Relaxed structures from a DFT study of MoO2Cl2 adsorbed on hydroxylated anatase TiO2(001), with 4.7 terminal OH per nm²

They can include metastable forms and reference structures, such as a clean host or a free molecule. Learned potentials proposed many of the starting structures, and made any amorphous part.

A slab (Cl2H12MoO80Ti36), relaxed in r2SCAN+rVV10 with the first 63 atoms held:
131
Lattice="11.3252 0 0 0 11.3252 0 0 0 33" pbc="T T F"
H 8.209 0.358 5
H 1.219 0.565 5.51
H 5.074 3.08 5.616
O 7.602 0.597 5.709
H 11.316 2.146 5.725
O 0.296 0.587 5.818
O 3.492 0.589 5.821
H 3.692 1.567 5.768
H 7.426 2.144 5.76
O 11.254 3.138 5.788
O 4.137 3.077 5.883
O 7.269 3.125 5.881
O 0.017 5.879 6.621
O 3.733 5.895 6.627
O 7.56 5.909 6.598
O 11.28 9.149 6.622
O 3.805 9.166 6.598
O 7.571 9.197 6.658
Ti 11.31 4.165 7.205
Ti 3.755 10.856 7.22
Ti 7.536 10.867 7.233
Ti 3.772 4.221 7.28
Ti 7.527 4.213 7.252
Ti 11.322 10.812 7.269
Ti -0.001 7.499 7.414
Ti 3.772 7.538 7.405
Ti 7.549 7.511 7.417
O 9.453 11.131 7.65
O 5.666 11.151 7.643
O 1.909 3.917 7.657
O 9.411 4.004 7.693
O 5.644 4.198 7.778
O 5.663 7.532 7.775
O 9.434 7.519 7.785
O 1.884 7.566 7.78
O 1.871 10.9 7.752
O 3.765 3.738 9.233
O 7.541 3.722 9.218
O 11.323 3.737 9.187
O 7.551 11.246 9.197
O 11.315 11.25 9.237
O 3.781 11.277 9.204
O 3.774 7.502 9.328
O 7.546 7.479 9.333
O 11.324 7.494 9.337
Ti 1.874 3.714 9.639
Ti 9.431 3.734 9.633
Ti 5.655 11.305 9.639
Ti 9.438 11.298 9.65
Ti 5.659 3.75 9.663
Ti 1.887 7.501 9.727
Ti 5.658 7.518 9.728
Ti 9.437 7.51 9.728
Ti 1.89 11.271 9.658
O 1.877 1.839 10.058
O 5.665 1.846 10.059
O 9.434 1.844 10.06
O 1.883 5.615 10.093
O 5.657 5.631 10.125
O 9.435 5.617 10.103
O 1.894 9.389 10.119
O 5.66 9.404 10.093
O 9.427 9.398 10.096
O 1.901 11.291 11.633
O 5.657 11.296 11.636
O 9.416 11.297 11.626
O 1.931 3.704 11.656
O 5.655 3.727 11.695
O 9.383 3.711 11.664
O 1.861 7.505 11.71
O 5.656 7.538 11.67
O 9.461 7.512 11.703
Ti 1.862 9.398 12.048
Ti 5.654 9.42 12.037
Ti 9.46 9.409 12.038
Ti 1.937 1.83 12.075
Ti 5.653 1.863 12.098
Ti 9.378 1.85 12.075
Ti 1.865 5.571 12.107
Ti 5.66 5.627 12.104
Ti 9.452 5.582 12.116
O 3.763 9.412 12.449
O 7.554 9.385 12.438
O 11.321 9.471 12.433
O 3.78 1.817 12.545
O 7.532 1.806 12.526
O 11.317 1.879 12.489
O 0.001 5.53 12.461
O 7.541 5.633 12.531
O 3.774 5.651 12.51
O 1.865 1.574 14.031
O 9.427 1.652 14.044
O 5.648 6.021 14.009
O 5.66 9.396 13.999
O 1.857 9.544 14.013
O 9.455 9.5 14.006
O 5.669 1.682 14.077
O 1.92 5.64 14.088
O 9.418 5.668 14.075
Ti 7.554 9.375 14.336
Ti 0.003 1.788 14.371
Ti 0.001 9.33 14.391
Ti 3.764 9.424 14.357
Ti 7.529 1.403 14.523
Ti 11.315 5.76 14.545
Ti 7.542 6.031 14.499
Ti 3.759 6.069 14.467
O 0.013 7.57 14.53
Ti 3.773 1.42 14.553
O 0.019 3.654 14.756
O 7.63 7.745 15.102
O 3.669 7.757 15.084
O 7.536 11.068 15.099
O 11.248 11.254 15.14
O 3.796 11.052 15.174
H 0.056 3.697 15.729
O 4.122 4.973 15.908
O 7.285 4.966 15.898
O 3.674 2.45 15.964
H 3.757 3.445 16.027
O 7.622 2.404 16.067
H 7.462 4.002 16.059
H 5.062 4.976 16.161
O 11.314 5.599 16.368
O 0.035 1.932 16.552
H 7.944 1.962 16.863
Cl 0.122 9.139 16.918
Mo 11.06 0.28 17.031
H 11.317 6.356 16.962
O 9.447 0.247 17.494
Cl 1.011 0.194 18.897

A slab (Cl2H12MoO80Ti36), relaxed in r2SCAN+rVV10 with the first 63 atoms held:
131
Lattice="11.3252 0 0 0 11.3252 0 0 0 33" pbc="T T F"
H 8.209 0.358 5
H 1.219 0.565 5.51
H 5.074 3.08 5.616
O 7.602 0.597 5.709
H 11.316 2.146 5.725
O 0.296 0.587 5.818
O 3.492 0.589 5.821
H 3.692 1.567 5.768
H 7.426 2.144 5.76
O 11.254 3.138 5.788
O 4.137 3.077 5.883
O 7.269 3.125 5.881
O 0.017 5.879 6.621
O 3.733 5.895 6.627
O 7.56 5.909 6.598
O 11.28 9.149 6.622
O 3.805 9.166 6.598
O 7.571 9.197 6.658
Ti 11.31 4.165 7.205
Ti 3.755 10.856 7.22
Ti 7.536 10.867 7.233
Ti 3.772 4.221 7.28
Ti 7.527 4.213 7.252
Ti 11.322 10.812 7.269
Ti -0.001 7.499 7.414
Ti 3.772 7.538 7.405
Ti 7.549 7.511 7.417
O 9.453 11.131 7.65
O 5.666 11.151 7.643
O 1.909 3.917 7.657
O 9.411 4.004 7.693
O 5.644 4.198 7.778
O 5.663 7.532 7.775
O 9.434 7.519 7.785
O 1.884 7.566 7.78
O 1.871 10.9 7.752
O 3.765 3.738 9.233
O 7.541 3.722 9.218
O 11.323 3.737 9.187
O 7.551 11.246 9.197
O 11.315 11.25 9.237
O 3.781 11.277 9.204
O 3.774 7.502 9.328
O 7.546 7.479 9.333
O 11.324 7.494 9.337
Ti 1.874 3.714 9.639
Ti 9.431 3.734 9.633
Ti 5.655 11.305 9.639
Ti 9.438 11.298 9.65
Ti 5.659 3.75 9.663
Ti 1.887 7.501 9.727
Ti 5.658 7.518 9.728
Ti 9.437 7.51 9.728
Ti 1.89 11.271 9.658
O 1.877 1.839 10.058
O 5.665 1.846 10.059
O 9.434 1.844 10.06
O 1.883 5.615 10.093
O 5.657 5.631 10.125
O 9.435 5.617 10.103
O 1.894 9.389 10.119
O 5.66 9.404 10.093
O 9.427 9.398 10.096
O 5.653 11.302 11.618
O 9.449 11.297 11.621
O 1.883 3.718 11.676
O 5.606 3.713 11.676
O 9.481 3.71 11.665
O 1.885 7.518 11.672
O 5.679 7.526 11.71
O 9.408 7.511 11.703
O 1.886 11.287 11.654
Ti 1.891 9.407 12.046
Ti 5.684 9.415 12.042
Ti 9.412 9.408 12.034
Ti 5.61 1.84 12.08
Ti 9.489 1.847 12.073
Ti 1.891 1.855 12.098
Ti 1.876 5.614 12.096
Ti 5.67 5.587 12.115
Ti 9.409 5.58 12.116
O 11.318 9.38 12.44
O 7.549 9.47 12.432
O 0.009 1.809 12.531
O 3.764 1.815 12.545
O 7.555 1.885 12.495
O 7.534 5.536 12.466
O 11.32 5.624 12.526
O 3.763 5.653 12.51
O 3.783 9.416 12.45
O 5.681 1.596 14.036
O 9.438 1.609 14.04
O 1.886 5.998 14.002
O 1.882 9.4 14.011
O 5.69 9.538 14.011
O 9.417 9.524 13.987
O 1.872 1.669 14.076
O 5.611 5.642 14.101
O 9.441 5.677 14.074
Ti 11.315 9.381 14.342
Ti 7.547 1.787 14.381
Ti 7.555 9.328 14.387
Ti 3.785 9.427 14.357
Ti 0.013 1.397 14.524
Ti 7.54 5.761 14.549
Ti 11.318 6.034 14.494
Ti 3.773 6.068 14.471
O 7.49 7.572 14.537
Ti 3.772 1.424 14.554
O 7.507 3.653 14.762
O 11.231 7.75 15.094
O 3.862 7.756 15.081
O 11.316 11.069 15.131
O 3.751 11.055 15.168
O 7.516 11.239 15.155
H 7.55 3.697 15.735
O 0.24 4.985 15.905
O 3.411 4.983 15.921
O 11.245 2.426 16.049
O 3.858 2.459 15.961
H 3.771 3.454 16.03
H 0.077 4.015 16.047
H 2.473 4.993 16.181
O 7.577 5.6 16.372
O 7.804 1.927 16.53
H 10.955 2.027 16.879
Cl 8.104 9.108 16.871
Mo 7.75 0.251 17.036
H 7.613 6.356 16.966
O 6.357 0.106 17.94
Cl 9.586 0.268 18.394

A slab (Cl2H12MoO80Ti36), relaxed in r2SCAN+rVV10 with the first 63 atoms held:
131
Lattice="11.3252 0 0 0 11.3252 0 0 0 33" pbc="T T F"
H 8.209 0.358 5
H 1.219 0.565 5.51
H 5.074 3.08 5.616
O 7.602 0.597 5.709
H 11.316 2.146 5.725
O 0.296 0.587 5.818
O 3.492 0.589 5.821
H 3.692 1.567 5.768
H 7.426 2.144 5.76
O 11.254 3.138 5.788
O 4.137 3.077 5.883
O 7.269 3.125 5.881
O 0.017 5.879 6.621
O 3.733 5.895 6.627
O 7.56 5.909 6.598
O 11.28 9.149 6.622
O 3.805 9.166 6.598
O 7.571 9.197 6.658
Ti 11.31 4.165 7.205
Ti 3.755 10.856 7.22
Ti 7.536 10.867 7.233
Ti 3.772 4.221 7.28
Ti 7.527 4.213 7.252
Ti 11.322 10.812 7.269
Ti -0.001 7.499 7.414
Ti 3.772 7.538 7.405
Ti 7.549 7.511 7.417
O 9.453 11.131 7.65
O 5.666 11.151 7.643
O 1.909 3.917 7.657
O 9.411 4.004 7.693
O 5.644 4.198 7.778
O 5.663 7.532 7.775
O 9.434 7.519 7.785
O 1.884 7.566 7.78
O 1.871 10.9 7.752
O 3.765 3.738 9.233
O 7.541 3.722 9.218
O 11.323 3.737 9.187
O 7.551 11.246 9.197
O 11.315 11.25 9.237
O 3.781 11.277 9.204
O 3.774 7.502 9.328
O 7.546 7.479 9.333
O 11.324 7.494 9.337
Ti 1.874 3.714 9.639
Ti 9.431 3.734 9.633
Ti 5.655 11.305 9.639
Ti 9.438 11.298 9.65
Ti 5.659 3.75 9.663
Ti 1.887 7.501 9.727
Ti 5.658 7.518 9.728
Ti 9.437 7.51 9.728
Ti 1.89 11.271 9.658
O 1.877 1.839 10.058
O 5.665 1.846 10.059
O 9.434 1.844 10.06
O 1.883 5.615 10.093
O 5.657 5.631 10.125
O 9.435 5.617 10.103
O 1.894 9.389 10.119
O 5.66 9.404 10.093
O 9.427 9.398 10.096
O 1.89 11.283 11.65
O 5.679 11.292 11.643
O 9.4 11.281 11.643
O 1.881 3.729 11.673
O 5.608 3.743 11.679
O 9.488 3.741 11.663
O 1.883 7.509 11.682
O 5.642 7.511 11.685
O 9.441 7.497 11.684
Ti 1.878 9.418 12.044
Ti 5.671 9.42 12.036
Ti 9.399 9.411 12.041
Ti 1.89 1.852 12.099
Ti 5.674 1.856 12.108
Ti 9.418 1.861 12.081
Ti 1.884 5.606 12.097
Ti 5.61 5.605 12.096
Ti 9.488 5.596 12.099
O 7.552 1.921 12.426
O 7.537 9.348 12.434
O 3.771 9.43 12.44
O 11.304 9.404 12.44
O 0.013 1.776 12.492
O 3.759 1.805 12.536
O 3.769 5.643 12.535
O 7.541 5.587 12.532
O 0.006 5.627 12.552
O 5.674 1.738 14.039
O 9.456 1.756 14.005
O 1.902 5.924 14.035
O 5.666 9.315 13.993
O 9.401 9.307 14.011
O 1.875 9.408 14.002
O 1.861 1.71 14.088
O 5.638 5.797 14.115
O 9.439 5.78 14.09
Ti 3.767 9.428 14.348
Ti 11.302 9.385 14.342
Ti 7.557 5.66 14.417
Ti 7.526 9.455 14.391
Ti 0.006 1.429 14.468
Ti 3.792 1.462 14.527
Ti 7.576 1.688 14.508
Ti 0.021 6.056 14.55
Ti 3.765 6.098 14.519
O 7.565 11.21 14.577
O 7.523 3.781 14.769
O 7.576 7.546 15.133
O 3.772 7.764 15.139
O 11.319 7.753 15.147
O 3.81 11.067 15.101
O 11.255 11.07 15.058
H 7.504 3.721 15.741
O 3.824 2.468 15.962
O 11.123 2.485 15.979
H 0.075 4.028 16.034
O 0.174 5.024 15.971
O 3.564 5.042 16.015
H 3.808 3.456 16.062
O 7.813 1.872 16.346
H 10.247 2.393 16.387
H 2.699 5.118 16.448
O 7.569 5.544 16.545
H 7.719 1.087 16.898
Cl 7.113 9.644 16.902
Mo 7.668 7.224 17.05
O 9.213 7.427 17.642
Cl 6.222 7.177 18.789

A slab (Cl2H12MoO80Ti36), relaxed in r2SCAN+rVV10 with the first 63 atoms held:
131
Lattice="11.3252 0 0 0 11.3252 0 0 0 33" pbc="T T F"
H 8.209 0.358 5
H 1.219 0.565 5.51
H 5.074 3.08 5.616
O 7.602 0.597 5.709
H 11.316 2.146 5.725
O 0.296 0.587 5.818
O 3.492 0.589 5.821
H 3.692 1.567 5.768
H 7.426 2.144 5.76
O 11.254 3.138 5.788
O 4.137 3.077 5.883
O 7.269 3.125 5.881
O 0.017 5.879 6.621
O 3.733 5.895 6.627
O 7.56 5.909 6.598
O 11.28 9.149 6.622
O 3.805 9.166 6.598
O 7.571 9.197 6.658
Ti 11.31 4.165 7.205
Ti 3.755 10.856 7.22
Ti 7.536 10.867 7.233
Ti 3.772 4.221 7.28
Ti 7.527 4.213 7.252
Ti 11.322 10.812 7.269
Ti -0.001 7.499 7.414
Ti 3.772 7.538 7.405
Ti 7.549 7.511 7.417
O 9.453 11.131 7.65
O 5.666 11.151 7.643
O 1.909 3.917 7.657
O 9.411 4.004 7.693
O 5.644 4.198 7.778
O 5.663 7.532 7.775
O 9.434 7.519 7.785
O 1.884 7.566 7.78
O 1.871 10.9 7.752
O 3.765 3.738 9.233
O 7.541 3.722 9.218
O 11.323 3.737 9.187
O 7.551 11.246 9.197
O 11.315 11.25 9.237
O 3.781 11.277 9.204
O 3.774 7.502 9.328
O 7.546 7.479 9.333
O 11.324 7.494 9.337
Ti 1.874 3.714 9.639
Ti 9.431 3.734 9.633
Ti 5.655 11.305 9.639
Ti 9.438 11.298 9.65
Ti 5.659 3.75 9.663
Ti 1.887 7.501 9.727
Ti 5.658 7.518 9.728
Ti 9.437 7.51 9.728
Ti 1.89 11.271 9.658
O 1.877 1.839 10.058
O 5.665 1.846 10.059
O 9.434 1.844 10.06
O 1.883 5.615 10.093
O 5.657 5.631 10.125
O 9.435 5.617 10.103
O 1.894 9.389 10.119
O 5.66 9.404 10.093
O 9.427 9.398 10.096
O 5.661 11.281 11.605
O 1.893 3.737 11.664
O 5.664 3.728 11.695
O 9.391 3.743 11.666
O 1.92 7.498 11.677
O 5.651 7.523 11.697
O 9.407 7.505 11.672
O 1.856 11.286 11.662
O 9.466 11.286 11.657
Ti 1.881 9.416 12.043
Ti 5.673 9.415 12.037
Ti 9.465 9.416 12.043
Ti 5.655 1.826 12.081
Ti 1.858 1.863 12.106
Ti 9.447 1.879 12.094
Ti 1.926 5.609 12.096
Ti 5.649 5.591 12.117
Ti 9.363 5.613 12.092
O 7.568 9.421 12.445
O 3.78 9.453 12.44
O 3.771 1.836 12.512
O 7.545 1.794 12.493
O 11.307 1.892 12.459
O 3.768 5.617 12.549
O 11.31 5.621 12.516
O 0.007 9.319 12.456
O 7.522 5.632 12.559
O 5.668 1.436 13.98
O 1.886 1.716 14.05
O 9.429 5.881 14.047
O 9.473 9.231 14.013
O 1.885 9.301 13.985
O 5.672 9.437 13.996
O 9.394 1.847 14.079
O 5.629 5.814 14.09
O 1.874 5.9 14.063
Ti 3.785 9.432 14.348
Ti 11.29 5.727 14.391
Ti 0.024 9.385 14.397
Ti 7.572 9.377 14.354
Ti 3.772 1.433 14.48
Ti 7.554 1.4 14.457
Ti 11.308 1.637 14.53
Ti 3.77 6.088 14.539
Ti 7.521 6.056 14.564
O 11.223 11.172 14.612
O 0.106 3.862 14.718
O 3.787 7.755 15.126
O 7.671 11.046 15.083
O 3.703 11.057 15.12
O 7.504 7.756 15.173
O 0.038 7.557 15.271
H 0.196 3.721 15.679
O 4.011 2.523 15.856
O 7.173 2.489 15.897
H 3.842 3.489 16.032
H 7.506 4.023 16.026
O 7.577 5.019 15.968
O 3.674 5.069 16.062
H 6.236 2.476 16.159
O 0.034 1.942 16.341
H 3.286 5.506 16.838
Cl 0.928 9.765 16.858
H 0.05 1.241 17
Cl 10.636 5.428 16.982
Mo 0.475 7.467 17.266
O 2.004 6.854 17.656
O 10.982 7.824 18.691
